Relaxed structures: P42/mnm RuO2(101) on F-43m InP(110)

4 cells of RuO2(101) on 4 of InP(110), with [1-1-1] along [1-1-2]; the film is strained by +2.9% and −2.1% in the plane and −0.2% along its normal. The learned potential PET-MAD placed the film on the substrate, for up to three pairs of terminations. DFT then relaxed up to 6 Å on each side of the interface, with the rest of the substrate held and the rest of the film rigid, and the same atoms of each slab alone.

The interface (44 In, 80 O, 44 P and 40 Ru atoms), relaxed in r2SCAN+rVV10:
208
Lattice="4.162 5.886 0 -12.4861 5.886 0 0 0 48" pbc="T T F"
P -6.245 4.235 6.887
P -2.083 4.235 6.887
P 2.079 4.235 6.887
P -6.245 10.121 6.887
In -8.327 5.468 7.548
In -4.165 5.468 7.548
In -0.003 5.468 7.548
In -8.327 11.354 7.548
In -2.079 2.93 9.108
In -10.403 8.816 9.108
In -6.24 8.816 9.108
In -2.079 8.816 9.108
P 0.002 1.466 9.208
P -8.322 7.352 9.208
P -4.16 7.352 9.208
P 0.002 7.352 9.208
P -6.242 4.383 11.242
P -2.08 4.383 11.242
P 2.082 4.383 11.242
P -6.242 10.269 11.242
In -8.322 5.865 11.302
In -4.16 5.865 11.302
In 0.002 5.865 11.302
In -8.322 11.752 11.302
P 0 1.472 13.348
In -6.243 2.943 13.348
In -2.081 2.943 13.348
In 2.081 2.943 13.348
P -8.324 7.357 13.348
P -4.162 7.357 13.348
P 0 7.357 13.348
In -6.243 8.829 13.348
In 0 0 15.429
P -6.243 4.415 15.429
P -2.081 4.415 15.429
P 2.081 4.415 15.429
In -8.324 5.886 15.429
In -4.162 5.886 15.429
In 0 5.886 15.429
P -6.243 10.301 15.429
P 0 1.472 17.51
In -6.243 2.943 17.51
In -2.081 2.943 17.51
In 2.081 2.943 17.51
P -8.324 7.357 17.51
P -4.162 7.357 17.51
P 0 7.357 17.51
In -6.243 8.829 17.51
In 0 0 19.591
P -6.243 4.415 19.591
P -2.081 4.415 19.591
P 2.081 4.415 19.591
In -8.324 5.886 19.591
In -4.162 5.886 19.591
In 0 5.886 19.591
P -6.243 10.301 19.591
P 0 1.472 21.672
In -6.243 2.943 21.672
In -2.081 2.943 21.672
In 2.081 2.943 21.672
P -8.324 7.357 21.672
P -4.162 7.357 21.672
P 0 7.357 21.672
In -6.243 8.829 21.672
In -0.051 0.036 23.742
In -8.368 5.825 23.723
In -4.081 5.84 23.692
In 0.04 5.867 23.748
P -6.328 10.296 23.736
P -6.214 4.441 23.767
P -2.024 4.374 23.78
P 2.108 4.351 23.837
P -4.125 7.558 25.556
In -6.383 8.64 25.664
P -0.017 1.548 25.82
P 0.069 7.363 25.792
In -6.078 3.02 25.893
P -8.348 7.088 25.914
In -2.114 3.028 25.976
In -10.339 8.729 25.958
In -8.006 11.423 27.41
In -4.236 6.243 27.633
P -2.305 4.787 27.783
P 2.096 4.616 27.883
In -8.29 5.346 27.866
In -0.106 5.952 27.933
P -6.202 9.756 27.878
P -5.969 4.078 28.356
O -1.642 8.59 29.233
O -0.466 3.926 29.438
O -7 6.825 29.384
O -4.211 7.259 29.438
O 2.233 4.155 29.458
O -12.048 5.69 29.538
O -9.353 5.855 29.617
O -3.051 2.697 29.663
Ru -2.279 4.324 30.105
Ru -5.516 5.836 30.136
Ru -0.155 7.427 30.197
Ru -3.459 8.864 30.227
Ru -6.506 10.39 30.213
Ru 2.885 5.968 30.323
Ru 0.764 2.91 30.355
Ru -8.507 7.407 30.374
O -1.612 6.074 30.831
O -4.079 4.761 30.928
O -6.816 4.578 30.976
O 1.11 6.276 31.03
O -7.793 9.072 30.958
O -5.166 9.25 31.001
O -0.567 1.692 31.057
O -10.296 7.803 31.093
O -3.386 7.921 31.942
O -2.284 3.547 32.035
O 2.887 5.01 32.014
O -5.828 6.655 31.978
O -0.711 8.108 32.039
O 0.402 3.709 32.075
O -11.034 5.23 32.063
O -8.528 6.492 32.059
Ru -4.061 3.884 32.712
Ru -2.015 6.823 32.705
Ru -5.127 8.317 32.741
Ru -0.96 2.444 32.82
Ru -7.154 5.362 32.764
Ru 1.122 5.388 32.778
Ru -10.296 6.853 32.813
Ru -8.207 9.821 32.771
O -2.302 1.148 33.528
O -8.531 4.078 33.508
O -5.82 4.271 33.543
O -3.355 5.54 33.49
O -0.652 5.742 33.532
O -9.562 8.512 33.528
O -6.869 8.703 33.549
O 0.425 1.349 33.577
O -4.016 3.002 34.511
O 1.18 4.475 34.538
O -5.067 7.409 34.516
O -2.358 7.606 34.535
O -1.312 3.198 34.602
O -10.262 5.942 34.561
O -7.541 6.137 34.573
O -8.595 10.563 34.576
Ru -2.659 1.907 35.308
Ru -5.78 3.379 35.31
Ru -8.902 4.85 35.308
Ru -0.577 4.851 35.31
Ru -12.023 6.322 35.31
Ru -3.699 6.322 35.308
Ru -6.82 7.793 35.31
Ru -9.942 9.265 35.308
O -1.282 0.817 36.086
O 1.185 2.106 36.062
O -7.526 3.76 36.086
O -5.058 5.05 36.062
O -2.323 5.231 36.086
O 0.145 6.521 36.062
O -8.566 8.175 36.086
O -6.098 9.464 36.062
O -3.027 2.671 37.09
O -0.533 3.956 37.065
O 2.175 4.143 37.09
O -9.27 5.614 37.09
O -6.776 6.899 37.065
O -4.068 7.086 37.09
O -1.574 8.371 37.065
O -7.817 11.314 37.065
Ru -2.283 4.309 37.845
Ru 2.92 5.78 37.845
Ru -8.526 7.252 37.845
Ru -3.323 8.723 37.845
Ru 0.826 2.882 37.867
Ru -5.417 5.825 37.867
Ru -0.215 7.297 37.867
Ru -6.458 10.24 37.867
O -0.513 1.571 38.581
O -6.756 4.514 38.581
O -4.042 4.714 38.611
O -1.553 5.986 38.581
O 1.161 6.185 38.611
O -10.285 7.657 38.611
O -7.796 8.929 38.581
O -5.082 9.128 38.611
O -2.227 3.392 39.593
O 2.976 4.864 39.593
O -8.47 6.335 39.593
O -3.267 7.807 39.593
O 0.477 3.68 39.658
O -5.766 6.623 39.658
O -0.563 8.094 39.658
O -6.806 11.037 39.658
Ru -0.886 2.219 40.349
Ru -7.129 5.162 40.349
Ru -1.927 6.634 40.349
Ru -8.17 9.577 40.349
Ru -4.024 3.926 40.361
Ru 1.179 5.398 40.361
Ru -10.267 6.869 40.361
Ru -5.064 8.341 40.361
O -2.12 1.018 41.047
O -8.363 3.962 41.047
O -3.161 5.433 41.047
O -9.404 8.376 41.047
O 0.574 1.392 41.116
O -5.669 4.335 41.116
O -0.467 5.807 41.116
O -6.71 8.75 41.116

The strained slab of P42/mnm RuO2(101) alone (80 O and 40 Ru atoms), relaxed in r2SCAN+rVV10:
120
Lattice="4.162 5.886 0 -12.4861 5.886 0 0 0 25.6" pbc="T T F"
O -0.634 3.912 7.003
O -6.877 6.854 7.003
O -1.674 8.326 7.003
O -7.917 11.269 7.003
O -3.146 2.817 7.072
O 2.056 4.289 7.072
O -9.389 5.76 7.072
O -4.187 7.232 7.072
Ru 0.825 3.086 7.774
Ru -2.275 4.315 7.754
Ru 2.927 5.787 7.754
Ru -5.418 6.029 7.774
Ru -8.518 7.258 7.754
Ru -0.215 7.501 7.774
Ru -3.316 8.73 7.754
Ru -6.458 10.444 7.774
O -0.543 1.62 8.456
O -6.786 4.563 8.456
O -4.082 4.844 8.52
O -1.584 6.035 8.456
O 1.121 6.315 8.52
O -10.325 7.787 8.52
O -7.827 8.978 8.456
O -5.122 9.258 8.52
O -2.296 3.51 9.498
O 0.413 3.725 9.537
O 2.906 4.981 9.498
O -8.54 6.453 9.498
O -5.83 6.668 9.537
O -3.337 7.924 9.498
O -0.628 8.14 9.537
O -6.871 11.083 9.537
Ru -0.912 2.414 10.245
Ru -7.155 5.357 10.245
Ru -1.953 6.829 10.245
Ru -8.196 9.772 10.245
Ru -4.046 3.919 10.263
Ru 1.156 5.391 10.263
Ru -10.289 6.862 10.263
Ru -5.087 8.334 10.263
O -2.262 1.139 11.012
O 0.443 1.339 11.049
O -8.505 4.082 11.012
O -5.8 4.282 11.049
O -3.302 5.554 11.012
O -0.597 5.753 11.049
O -9.545 8.497 11.012
O -6.84 8.696 11.049
O -3.989 2.998 12.024
O 1.214 4.469 12.024
O -10.232 5.941 12.024
O -5.029 7.412 12.024
O -1.28 3.198 12.056
O -7.523 6.141 12.056
O -2.321 7.613 12.056
O -8.564 10.556 12.056
Ru -2.628 1.904 12.801
Ru -5.749 3.376 12.803
Ru -8.871 4.847 12.801
Ru -0.546 4.847 12.803
Ru -11.992 6.319 12.803
Ru -3.668 6.319 12.801
Ru -6.789 7.79 12.803
Ru -9.912 9.262 12.801
O -1.252 0.814 13.578
O 1.216 2.103 13.555
O -7.495 3.757 13.578
O -5.027 5.046 13.555
O -2.292 5.228 13.578
O 0.175 6.518 13.555
O -8.535 8.171 13.578
O -6.068 9.461 13.555
O -2.996 2.668 14.583
O -0.502 3.953 14.557
O 2.206 4.14 14.583
O -9.239 5.611 14.583
O -6.745 6.896 14.557
O -4.037 7.083 14.583
O -1.543 8.368 14.557
O -7.786 11.311 14.557
Ru -2.252 4.306 15.338
Ru 2.951 5.777 15.338
Ru -8.495 7.249 15.338
Ru -3.292 8.72 15.338
Ru 0.857 2.879 15.36
Ru -5.386 5.822 15.36
Ru -0.184 7.294 15.36
Ru -6.427 10.237 15.36
O -0.482 1.568 16.074
O -6.725 4.511 16.074
O -4.011 4.711 16.104
O -1.522 5.983 16.074
O 1.192 6.182 16.104
O -10.254 7.654 16.104
O -7.765 8.926 16.074
O -5.051 9.125 16.104
O -2.196 3.389 17.085
O 3.007 4.861 17.085
O -8.439 6.332 17.085
O -3.236 7.804 17.085
O 0.508 3.677 17.15
O -5.735 6.62 17.15
O -0.533 8.091 17.15
O -6.776 11.034 17.15
Ru -0.855 2.216 17.842
Ru -7.098 5.159 17.842
Ru -1.896 6.631 17.842
Ru -8.139 9.574 17.842
Ru -3.993 3.923 17.854
Ru 1.21 5.395 17.854
Ru -10.236 6.866 17.854
Ru -5.033 8.338 17.854
O -2.089 1.015 18.54
O -8.332 3.958 18.54
O -3.13 5.43 18.54
O -9.373 8.373 18.54
O 0.605 1.389 18.609
O -5.638 4.332 18.609
O -0.436 5.803 18.609
O -6.679 8.746 18.609
